Relaxed crystal structures

Co24Al5 (I-43m), relaxed in r2SCAN:
{"group": "I-43m", "cell": {"a": 8.689}, "sites": [["Co", "24g", 0.0919, 0.0919, 0.2827], ["Co", "24g", 0.1408, 0.1408, 0.5362], ["Al", "2a", 0, 0, 0], ["Al", "8c", 0.3148, 0.3148, 0.3148]]}

CoAl (Pm-3m), no spin, relaxed in r2SCAN:
{"group": "Pm-3m", "cell": {"a": 2.823}, "sites": [["Co", "1a", 0, 0, 0], ["Al", "1b", 0.5, 0.5, 0.5]]}

Nb2Co3Al (P63/mmc), relaxed in r2SCAN:
{"group": "P6_3/mmc", "cell": {"a": 4.849, "c": 8.109}, "sites": [["Nb", "4f", "1/3", "2/3", 0.0683], ["Al", "2a", 0, 0, 0], ["Co", "6h", 0.8279, 0.6558, 0.25]]}

Zr2Co3Al (P63/mmc), relaxed in r2SCAN:
{"group": "P6_3/mmc", "cell": {"a": 5.085, "c": 7.776}, "sites": [["Zr", "4f", "1/3", "2/3", 0.0604], ["Al", "2a", 0, 0, 0], ["Co", "6h", 0.8293, 0.6586, 0.25]]}

TiCo6Al (Fm-3m), relaxed in r2SCAN:
{"group": "Fm-3m", "cell": {"a": 7.169}, "sites": [["Co", "24d", 0, 0.25, 0.25], ["Ti", "4a", 0, 0, 0], ["Al", "4b", 0.5, 0.5, 0.5]]}

Co4AlSi3 (R3), relaxed in r2SCAN:
{"group": "R3", "cell": {"a": 6.243, "c": 7.743}, "sites": [["Co", "3a", 0, 0, 0.145], ["Co", "9b", 0.3511, 0.4217, 0.2788], ["Al", "3a", 0, 0, 0.8406], ["Si", "9b", 0.9578, 0.2333, 0.3823]]}
